Relaxed surfaces of TiNb4S8 (P63/mmc)

Miller indices refer to the conventional cell with roughly a = 6.7 Å, c = 12.4 Å. A slab's termination, or an adsorbate's site, needn't be the most stable one. Unless it was free, the lattice is the bulk crystal's, which may come from another functional.

A (0001) slab (16 Nb, 32 S and 4 Ti atoms, net moment 3.3 μB), relaxed in r2SCAN:
52
Lattice="6.6803 0 0 0 11.5727 0 0 0 27.0979" pbc="T T F"
Ti 3.34 5.769 7.53
S 1.675 0.975 8.931
S 5.005 0.975 8.931
S 3.34 3.846 8.928
S 0 3.854 8.891
S 1.67 6.746 8.927
S 5.011 6.746 8.927
S 0 9.644 8.933
S 3.34 9.65 8.907
Nb 0 0.01 10.452
Nb 1.613 2.909 10.489
Nb 5.067 2.909 10.489
Nb 0 5.718 10.499
Nb 3.34 5.778 10.528
Nb 1.702 8.714 10.492
Nb 4.978 8.714 10.492
Nb 3.34 11.542 10.481
S 1.663 0.962 12.056
S 5.017 0.962 12.056
S 3.34 3.833 12.069
S 0 3.855 12.072
S 1.659 6.759 12.07
S 5.021 6.759 12.07
S 0 9.663 12.058
S 3.34 9.652 12.05
Ti 3.34 5.774 13.547
Ti 0 0.012 13.552
S 3.34 1.931 15.027
S 0 1.953 15.03
S 1.677 4.825 15.043
S 5.004 4.825 15.043
S 0 7.708 15.049
S 3.34 7.696 15.041
S 1.681 10.6 15.028
S 4.999 10.6 15.028
Nb 0 0.008 16.57
Nb 3.34 0.068 16.599
Nb 1.728 2.877 16.61
Nb 4.952 2.877 16.61
Nb 0 5.817 16.618
Nb 3.34 5.776 16.647
Nb 1.639 8.645 16.606
Nb 5.042 8.645 16.606
S 0 1.941 18.171
S 3.34 1.932 18.208
S 1.665 4.811 18.168
S 5.015 4.811 18.168
S 0 7.709 18.192
S 3.34 7.715 18.166
S 1.671 10.613 18.172
S 5.01 10.613 18.172
Ti 0 0.017 19.568

A (0001) slab (16 Nb, 32 S and 4 Ti atoms, net moment 3.9 μB), relaxed in r2SCAN with the first 26 atoms held:
52
Lattice="6.6803 0 0 0 11.5727 0 0 0 25.6034" pbc="T T F"
Nb 1.615 2.923 10.469
Nb 5.065 2.923 10.469
Nb 0 5.728 10.469
Nb 3.34 5.784 10.469
Nb 1.724 8.711 10.469
Nb 4.957 8.711 10.469
Nb 3.34 11.507 10.469
Nb 0 11.569 10.469
S 1.668 0.963 12.044
S 5.012 0.963 12.044
S 3.34 3.852 12.038
S 1.672 6.751 12.038
S 5.008 6.751 12.038
S 0 9.643 12.047
S 0 3.86 12.054
S 3.34 9.642 12.054
Ti 0 0 13.549
Ti 3.34 5.786 13.549
S 3.34 1.931 15.044
S 0 7.713 15.044
S 0 1.929 15.051
S 1.672 4.822 15.06
S 5.008 4.822 15.06
S 3.34 7.721 15.06
S 1.668 10.61 15.054
S 5.012 10.61 15.054
Ti 0 0.011 7.52
Ti 3.34 5.796 7.52
S 1.686 0.983 8.878
S 4.994 0.983 8.878
S 3.34 3.825 8.882
S 0 3.86 8.864
S 1.655 6.772 8.877
S 5.025 6.772 8.877
S 0 9.612 8.883
S 3.34 9.644 8.862
Nb 0 0.001 16.649
Nb 3.34 0.055 16.624
Nb 1.716 2.867 16.626
Nb 4.964 2.867 16.626
Nb 0 5.84 16.628
Nb 1.623 8.653 16.627
Nb 5.058 8.653 16.627
Nb 3.34 5.788 16.653
S 0 1.942 18.164
S 3.34 1.929 18.199
S 1.66 4.816 18.166
S 5.021 4.816 18.166
S 0 7.716 18.201
S 3.34 7.729 18.167
S 1.68 10.604 18.163
S 5 10.604 18.163
